Relaxed surfaces of YB3O6 (P63/mmc)

Miller indices refer to the conventional cell with roughly a = 7.4 Å, c = 6.7 Å. A slab's termination, or an adsorbate's site, needn't be the most stable one. Unless it was free, the lattice is the bulk crystal's, which may come from another functional.

A (10-12) slab (24 B, 48 O and 8 Y atoms), relaxed in r2SCAN with the first 34 atoms held:
80
Lattice="7.5381 0 0 0 14.5354 0 0 0 26.0733" pbc="T T F"
B 2.568 12.502 10.819
B 4.97 12.502 10.819
O 3.769 5.117 10.876
O 2.577 11.261 11.426
O 4.961 11.261 11.426
B 3.769 3.902 11.471
Y 0 0 11.602
Y 3.769 7.268 11.602
B 3.769 10.633 11.733
O 2.577 3.275 11.778
O 4.961 3.275 11.778
O 3.769 9.418 12.328
B 2.568 2.034 12.385
B 4.97 2.034 12.385
O 1.397 1.426 12.682
O 3.769 1.42 12.685
O 6.141 1.426 12.682
O 2.372 7.245 13.391
O 5.166 7.245 13.391
O 0 7.251 13.388
B 1.201 6.638 13.688
B 6.337 6.638 13.688
O 0 13.789 13.746
O 1.192 5.397 14.295
O 6.346 5.397 14.295
B 0 12.574 14.34
Y 0 1.404 14.471
Y 3.769 8.672 14.471
B 0 4.769 14.602
O 1.192 11.946 14.647
O 6.346 11.946 14.647
O 0 3.555 15.197
B 1.201 10.705 15.254
B 6.337 10.705 15.254
O 0 4.313 7.497
O 2.29 4.56 7.92
O 5.248 4.56 7.92
B 1.196 3.826 7.975
B 6.342 3.826 7.975
O 0 11.091 8.156
O 1.193 2.539 8.557
O 6.345 2.539 8.557
B 0 9.809 8.602
Y 3.769 5.732 8.749
B 0 1.925 8.827
Y 0 13.022 8.842
O 1.193 9.163 8.86
O 6.345 9.163 8.86
O 0 0.656 9.376
B 1.209 7.941 9.531
B 6.329 7.941 9.531
O 0 7.359 9.866
O 2.38 7.361 9.853
O 5.158 7.361 9.853
O 1.396 13.091 10.494
O 3.769 13.116 10.512
O 6.143 13.091 10.494
O 0 10.091 15.562
O 2.373 10.116 15.579
O 5.165 10.116 15.579
O 1.389 1.311 16.221
O 3.769 1.312 16.207
O 6.149 1.311 16.221
B 2.56 0.731 16.543
B 4.978 0.731 16.543
O 3.769 8.015 16.697
B 3.769 6.747 17.246
Y 3.769 10.185 17.231
O 2.576 14.044 17.214
O 4.962 14.044 17.214
Y 0 2.939 17.325
O 2.576 6.132 17.516
O 4.962 6.132 17.516
B 3.769 13.398 17.471
O 3.769 12.116 17.917
B 2.573 4.846 18.098
B 4.965 4.846 18.098
O 1.479 4.111 18.153
O 6.059 4.111 18.153
O 3.769 4.359 18.577

A (11-22) slab (30 B, 60 O and 10 Y atoms), relaxed in r2SCAN with the first 38 atoms held:
100
Lattice="9.8809 0 0 0 13.0564 0 0 0 27.4839" pbc="T T F"
O 7.039 7.335 11.62
O 2.098 12.25 11.62
B 6.889 1.483 11.747
B 1.949 5.045 11.747
O 6.882 2.864 11.753
O 1.942 3.664 11.753
O 5.973 0.8 12.524
O 1.033 1.613 12.524
B 1.033 2.965 12.524
B 5.973 3.563 12.524
O 5.973 4.915 12.524
O 1.033 5.728 12.524
B 5.057 1.483 13.3
O 5.064 2.864 13.294
O 0.123 3.664 13.294
B 0.116 5.045 13.3
O 4.907 7.335 13.427
O 9.848 12.25 13.427
Y 2.065 0 13.742
Y 7.006 6.528 13.742
O 4.163 0.806 14.057
O 9.104 5.722 14.057
B 4.014 8.011 14.184
O 4.007 9.392 14.19
O 8.947 10.192 14.19
B 8.954 11.574 14.184
O 3.098 7.328 14.96
O 8.038 8.141 14.96
B 8.038 9.494 14.96
B 3.098 10.091 14.96
O 3.098 11.443 14.96
O 8.038 12.257 14.96
B 2.181 8.011 15.737
O 2.188 9.392 15.731
O 7.129 10.192 15.731
B 7.122 11.574 15.737
O 2.032 0.806 15.863
O 6.972 5.722 15.863
O 3.823 5.472 7.338
O 5.839 4.163 7.503
B 6.483 3.119 7.796
O 7.109 2.059 7.999
B 4.871 5.127 8.07
O 0.838 7.383 8.627
O 1.019 3.417 8.786
O 5.916 12.157 8.828
Y 2.646 6.392 8.911
Y 7.692 0.093 8.96
B 0.556 2.3 9.02
O 9.66 9.435 9.192
O 0.058 1.125 9.276
O 5.1 5.544 9.324
B 9.76 8.04 9.269
O 4.773 10.128 9.3
B 4.905 11.5 9.416
O 3.794 8.074 9.958
B 3.811 9.427 10.004
B 8.81 10.129 10.011
O 8.861 11.509 9.992
O 8.828 7.377 10.067
O 3.971 12.195 10.177
O 7.939 9.445 10.845
O 2.903 10.151 10.778
B 7.922 8.042 10.856
B 2.984 11.529 10.866
O 7.793 0.802 11.005
O 2.853 5.7 11
Y 4.959 6.525 11.242
Y 0.023 13.024 11.319
Y 4.107 0.032 16.165
Y 9.052 6.532 16.242
O 1.277 7.356 16.484
O 6.218 12.254 16.479
B 1.147 1.528 16.618
O 6.072 3.611 16.639
B 6.089 5.014 16.628
O 1.227 2.906 16.706
O 0.159 0.861 17.307
O 5.183 5.679 17.417
O 5.15 1.547 17.492
B 5.201 2.928 17.473
B 0.319 3.629 17.48
O 0.336 4.982 17.526
B 9.106 1.557 18.067
O 9.238 2.928 18.184
B 4.252 5.016 18.215
O 8.911 7.512 18.16
O 4.072 11.932 18.208
O 4.351 3.622 18.291
B 3.574 10.756 18.464
Y 6.319 12.964 18.524
Y 1.484 6.664 18.573
O 8.095 0.899 18.656
O 3.112 9.639 18.698
O 3.293 5.673 18.857
B 9.14 7.929 19.414
O 6.902 10.998 19.485
B 7.528 9.938 19.688
O 8.172 8.894 19.981
O 0.307 7.584 20.146
